Relaxed surfaces of LiAsTeO6 (P321)

Miller indices refer to the conventional cell with roughly a = 8.3 Å, c = 4.5 Å. A slab's termination, or an adsorbate's site, needn't be the most stable one. Unless it was free, the lattice is the bulk crystal's, which may come from another functional.

A (10-10) slab (6 As, 6 Li, 36 O and 6 Te atoms), relaxed in r2SCAN+rVV10:
54
Lattice="4.4975 0 0 0 8.3705 0 0 0 28.3925" pbc="T T F"
O 2.065 7.266 6.734
O 1.808 3.958 7.152
O 1.176 1.484 7.5
Li 2.794 5.526 7.518
Te 2.134 8.364 8.153
As 2.113 2.872 8.336
O 3.266 1.48 8.735
O 3.457 4.098 8.963
O 3.214 6.984 9.072
O 1.115 2.797 9.794
O 1.193 5.545 9.816
O 1.158 8.127 9.757
Te 0.001 4.221 10.543
Li 4.491 1.14 10.61
As 2.262 6.786 10.597
O 3.383 2.861 11.37
O 3.42 5.593 11.352
O 3.281 8.153 11.38
O 1.112 4.169 12.128
O 1.27 6.997 12.119
O 1.263 1.474 12.225
As 2.251 2.913 12.803
Te 2.299 0.027 13.003
Li 4.496 5.739 13.229
O 3.298 1.549 13.572
O 3.229 4.15 13.745
O 3.299 7.132 14.019
O 1.198 2.947 14.373
O 1.268 8.335 14.647
O 1.2 5.734 14.821
Li 0.001 1.554 15.163
Te 2.199 4.212 15.389
As 2.247 7.099 15.59
O 3.234 5.659 16.167
O 3.228 2.812 16.274
O 3.385 8.354 16.265
O 1.077 1.408 17.04
O 1.216 3.968 17.012
O 1.114 7.046 17.022
Te 4.497 0.036 17.85
As 2.235 2.601 17.795
Li 0.007 5.325 17.782
O 3.304 1.36 18.576
O 3.34 3.942 18.636
O 3.382 6.983 18.598
O 1.284 2.798 19.321
O 1.041 8.283 19.43
O 1.232 5.666 19.657
As 2.384 7.057 20.057
Te 2.364 4.178 20.239
Li 1.703 1.341 20.875
O 3.322 5.669 20.893
O 2.689 8.144 21.24
O 2.432 3.081 21.658

A (10-11) slab (9 As, 9 Li, 54 O and 9 Te atoms), relaxed in r2SCAN+rVV10 with the first 27 atoms held:
81
Lattice="8.3705 0 0 4.1852 8.5309 0 0 0 25.1166" pbc="T T F"
Li 6.833 0.108 10.952
O 8.398 1.622 11.322
O 5.581 1.733 11.437
O 2.727 5.472 11.423
O 2.727 1.641 11.494
As 5.776 3.557 11.458
O 5.581 5.381 11.479
O 8.398 5.491 11.594
Li 6.833 7.006 11.965
As 1.297 1.647 12.643
O 5.451 8.299 12.573
Te 4.185 1.531 12.777
O 4.44 3.424 12.776
O 6.995 3.508 12.824
O 9.718 3.467 12.85
O 11.035 7.923 12.806
O 8.433 8.118 12.768
Li 3.076 4.742 13.369
Te 8.37 4.742 13.369
O 2.664 1.561 13.932
O 6.995 5.977 13.914
O 9.718 6.018 13.888
O 8.433 1.367 13.97
O 4.44 6.06 13.962
Te 4.185 7.953 13.961
As 9.668 7.837 14.095
O 5.451 1.186 14.165
O 5.77 2.409 6.954
O 9.396 3.53 7.16
Li 11.235 6.775 7.404
O 4.25 7.962 7.429
O 9.684 8.009 7.539
O 6.897 7.742 7.583
O 8.245 3.246 7.687
As 5.738 1.178 7.98
Li 6.773 4.647 8.299
As 5.362 7.837 8.647
O 5.374 5.876 8.658
O 8.431 5.703 8.889
Te 8.235 7.624 8.915
O 4.314 1.053 8.998
O 1.398 1.177 8.988
O 11.022 5.57 8.965
O 6.994 1.068 9.155
Te 8.418 2.376 9.596
Li 3.038 2.376 9.709
O 9.76 3.674 10.036
O 6.967 3.59 10.061
O 4.446 3.69 10.103
Te 4.197 5.598 10.128
O 4.237 7.512 10.146
O 6.754 7.69 10.054
As 9.676 5.487 10.278
O 9.578 7.362 10.264
Li 6.782 2.512 14.95
O 8.386 3.914 15.113
O 11.094 7.872 15.245
O 5.502 4.108 15.341
As 5.746 5.92 15.316
O 5.551 7.762 15.315
O 8.41 7.888 15.338
O 2.683 3.988 15.377
Li 2.613 0.841 15.908
O 1.197 2.07 16.522
As 9.606 3.996 16.519
O 6.995 5.826 16.563
O 4.392 5.867 16.641
O 4.195 2.005 16.655
Te 4.106 3.979 16.721
O 9.61 5.778 16.688
O 6.747 1.768 17.009
Te 8.311 7.15 17.079
Li 11.438 7.253 17.224
O 7.078 8.304 17.719
O 8.366 3.802 17.805
O 2.556 3.962 17.821
O 9.752 7.971 17.891
Te 8.399 1.761 17.981
As 5.246 1.753 18.101
O 4.355 8.477 18.147
O 5.233 3.621 18.206

A (10-12) slab (15 As, 15 Li, 90 O and 15 Te atoms), relaxed in r2SCAN+rVV10 with the first 58 atoms held:
135
Lattice="8.3705 0 0 0 15.1796 0 0 0 26.9762" pbc="T T F"
O 1.396 12.015 11.287
O 6.913 12.118 11.255
O 4.213 12.093 11.426
As 5.483 8.109 11.473
Li 6.833 0.121 11.596
O 6.995 3.723 11.645
O 1.348 3.769 11.631
Te 0 7.963 11.574
O 4.44 3.792 11.713
O 0.255 9.795 12.049
O 5.533 9.817 12.131
O 2.81 9.863 12.117
Te 4.185 5.623 12.188
Li 2.647 13.465 12.166
O 0.028 1.493 12.337
As 1.297 5.478 12.289
O 2.727 1.469 12.507
O 5.581 1.571 12.475
O 4.247 7.503 12.687
O 6.85 7.701 12.699
O 1.266 7.279 12.83
As 5.776 3.331 12.955
Te 4.185 10.921 12.955
Li 7.261 10.921 12.955
O 1.266 14.564 13.08
O 6.85 14.141 13.211
O 4.247 14.339 13.223
O 5.581 5.091 13.435
O 2.727 5.194 13.403
As 1.297 1.185 13.621
O 0.028 5.169 13.573
Te 4.185 1.039 13.722
Li 2.647 8.377 13.744
O 2.81 11.979 13.793
O 5.533 12.025 13.779
O 0.255 12.048 13.861
O 4.44 2.871 14.197
O 1.348 2.894 14.279
O 6.995 2.94 14.265
Li 6.833 6.542 14.313
Te 0 13.88 14.336
As 5.483 13.734 14.437
O 4.213 9.75 14.484
O 1.396 9.827 14.623
O 6.913 9.725 14.655
O 0.062 0.58 14.834
O 2.664 0.777 14.847
O 5.451 0.355 14.978
Te 0 3.998 15.103
Li 3.076 3.998 15.103
As 1.59 11.587 15.103
O 5.451 7.64 15.228
O 2.664 7.218 15.359
O 0.062 7.416 15.371
O 1.396 13.347 15.582
O 6.913 13.45 15.551
O 4.213 13.425 15.721
As 5.483 9.441 15.769
O 3.752 10.719 7.171
O 5.751 8.826 7.772
O 3.022 8.136 7.999
O 5.45 0.604 8.105
Li 2.737 12.016 8.073
O 2.678 0.104 8.28
Te 4.181 9.488 8.481
O 5.542 3.583 8.6
O 1.191 13.344 8.739
Li 7.089 9.616 8.844
O 4.265 13.035 8.826
O 6.851 12.808 8.899
As 5.659 2.065 9.105
O 8.243 3.762 9.334
Te 4.229 14.863 9.34
O 2.788 10.576 9.532
O 0.258 10.709 9.502
O 5.476 10.735 9.462
Li 2.73 7.239 9.624
As 1.452 14.946 9.599
O 1.279 1.491 9.86
Li 6.84 5.054 9.892
Te 8.334 12.505 10.027
O 4.281 1.523 10.06
O 6.966 1.469 10.071
As 5.481 12.341 10.104
O 4.301 8.414 10.214
O 6.937 8.332 10.347
O 1.363 8.476 10.311
O 5.477 14.22 10.599
O 0.091 14.404 10.605
O 2.793 14.557 10.64
Te 8.36 2.708 10.78
As 1.63 10.242 10.789
O 5.455 6.259 10.923
Li 3.022 2.694 11.04
O 2.668 5.849 11.045
O 0.083 6.076 11.07
Te 8.324 9.331 15.895
Li 6.975 1.377 16.006
O 4.324 5.121 15.969
O 6.993 5.035 16.078
O 1.236 5.144 16.126
O 0.241 11.121 16.391
O 2.75 11.193 16.359
O 0.079 2.769 16.515
As 1.394 6.882 16.452
O 5.481 11.116 16.461
Li 2.604 14.767 16.514
Te 4.218 6.981 16.559
O 5.574 2.828 16.777
O 2.822 2.863 16.942
O 4.233 8.817 17.025
O 6.819 9.02 16.997
As 5.594 4.579 17.086
O 1.143 8.507 17.244
Li 7.245 12.338 17.216
Te 4.082 12.289 17.315
O 4.393 0.478 17.53
O 1.285 0.71 17.613
O 7.147 0.336 17.739
O 5.575 6.307 17.726
O 2.676 6.557 17.703
As 1.379 2.404 17.933
Li 2.743 9.808 17.912
O 2.891 13.537 17.991
O 5.581 13.313 18.076
Te 4.262 2.299 18.238
O 0.211 13.17 18.299
O 4.802 4.142 18.632
As 5.73 15.017 18.62
O 3.895 11.091 18.693
O 0.374 3.195 18.962
Te 0.166 14.797 19.064
O 2.723 2.178 19.287
O 5.418 1.462 19.489
O 6.683 14.526 19.985

A (01-11) slab (9 As, 9 Li, 54 O and 9 Te atoms), relaxed in r2SCAN+rVV10 with the first 32 atoms held:
81
Lattice="8.3705 0 0 -4.1852 8.5309 0 0 0 25.685" pbc="T T F"
O -2.664 6.659 10.729
Li 1.538 0.108 10.912
O 1.375 2.311 10.855
O 7.023 2.27 10.881
O 3.93 2.317 10.952
As 2.595 3.557 11.418
O 3.93 4.796 11.885
Li 1.538 7.006 11.925
O -1.348 4.844 11.956
O 1.375 4.802 11.981
O 5.706 0.454 12.107
O 2.92 0.078 12.34
O -0.062 0.334 12.265
Te 4.185 1.475 12.647
As 7.073 1.647 12.603
O 5.643 2.674 13.119
O 2.789 2.766 13.062
O -0.028 2.819 13.212
Te 0 4.742 13.329
Li 5.295 4.742 13.329
O -0.028 6.665 13.446
O -2.727 6.81 13.539
O 2.789 6.719 13.596
Te 4.185 8.009 14.011
As -1.297 7.837 14.055
O 7.105 0.875 14.318
O 4.123 0.62 14.393
O 1.521 0.499 14.551
Li 1.538 2.479 14.733
O -1.348 4.641 14.702
O 1.375 4.682 14.677
O 3.93 4.688 14.773
O 3.562 0.18 7.169
O 1.449 2.337 8.033
O 4.15 2.732 7.965
As 3.001 1.608 8.114
O 1.539 6.762 8.074
O 7.086 2.46 8.184
Li 1.553 4.769 8.353
O -1.274 6.241 8.467
O 3.993 6.479 8.461
Te -0.067 7.641 8.746
As 2.861 7.765 9.056
O 5.631 0.31 9.26
O 0.007 0.364 9.299
Li 5.481 2.505 9.333
O 2.925 0.48 9.485
Te -0.058 2.383 9.486
O 0.042 4.344 9.617
O 5.703 4.449 9.671
O 2.798 4.348 9.764
As -1.244 5.468 10.248
Te 4.243 5.579 10.188
O -0.007 6.797 10.5
O 2.892 6.962 10.601
As 2.544 5.984 15.294
Li 5.644 0.722 15.739
O 3.925 7.204 15.721
O -1.288 7.256 15.732
O 1.359 7.171 15.865
O 2.931 2.505 16.024
O 5.722 2.787 15.961
O -0.037 2.607 16.081
Te 4.236 3.896 16.465
As -1.26 3.971 16.461
O 2.832 5.154 16.909
O 5.68 5.023 16.977
O -0.012 5.08 16.96
Li -2.966 7.129 17.106
O 1.516 0.644 17.208
O 4.214 0.55 17.439
Te -0.078 7.019 17.358
As 2.904 1.675 17.579
Te -0.01 1.758 17.813
O 7.354 0.334 18.166
O 3.989 3.006 18.176
O -1.201 3.199 18.171
Li 1.565 4.896 18.41
O -1.578 7.023 18.361
O 1.574 2.596 18.598
O 1.219 6.734 18.588

A (10-10) slab (9 As, 9 Li, 54 O and 9 Te atoms), relaxed in r2SCAN+rVV10 with the first 35 atoms held:
81
Lattice="4.4975 0 0 0 8.3705 0 0 0 35.6415" pbc="T T F"
Li 0 5.723 13.235
O 3.299 1.521 13.571
O 3.228 4.123 13.757
O 3.299 7.105 14.013
O 1.199 2.92 14.379
O 1.269 8.308 14.636
O 1.199 5.706 14.821
Li 0 1.538 15.157
Te 2.196 4.185 15.404
As 2.249 7.073 15.574
O 3.228 5.643 16.174
O 3.384 8.343 16.249
O 3.228 2.789 16.282
O 1.199 3.93 17.013
O 1.114 7.023 17.011
O 1.114 1.375 17.059
Te 0 0 17.821
As 2.249 2.595 17.821
Li 0 5.295 17.821
O 3.384 1.375 18.583
O 3.299 3.93 18.628
O 3.384 7.023 18.631
O 1.269 2.789 19.36
O 1.114 8.343 19.393
O 1.269 5.643 19.467
As 2.249 7.073 20.068
Te 2.302 4.185 20.237
Li 0 1.538 20.485
O 3.299 5.706 20.821
O 3.228 8.308 21.006
O 3.299 2.92 21.263
O 1.199 7.105 21.628
O 1.269 4.123 21.885
O 1.199 1.521 22.07
Li 0 5.723 22.406
O 2.076 7.249 6.73
O 1.809 3.935 7.155
O 1.179 1.462 7.502
Li 2.794 5.504 7.517
Te 2.139 8.342 8.152
As 2.116 2.85 8.339
O 3.268 1.457 8.74
O 3.457 4.074 8.967
O 3.213 6.955 9.07
O 1.116 2.774 9.797
O 1.193 5.518 9.818
O 1.159 8.101 9.753
Te 0 4.196 10.548
Li 4.495 1.117 10.607
As 2.262 6.758 10.594
O 3.383 2.838 11.377
O 3.42 5.569 11.354
O 3.284 8.129 11.374
O 1.112 4.147 12.133
O 1.271 6.974 12.115
O 1.264 1.453 12.225
As 2.25 2.892 12.812
Te 2.301 0.004 12.994
Te 2.197 0.004 22.648
As 2.248 2.892 22.829
O 3.233 1.453 23.417
O 3.385 4.147 23.509
O 3.227 6.974 23.526
O 1.114 2.838 24.265
O 1.078 5.569 24.287
O 1.214 8.129 24.268
Li 0.002 1.117 25.034
As 2.235 6.758 25.047
Te 4.497 4.196 25.093
O 3.382 2.774 25.845
O 3.305 5.518 25.823
O 3.339 8.101 25.889
O 1.284 6.955 26.571
O 1.041 4.074 26.675
O 1.229 1.457 26.902
As 2.382 2.85 27.302
Te 2.359 8.342 27.489
O 3.318 1.462 28.14
Li 1.703 5.504 28.125
O 2.688 3.935 28.487
O 2.421 7.249 28.912
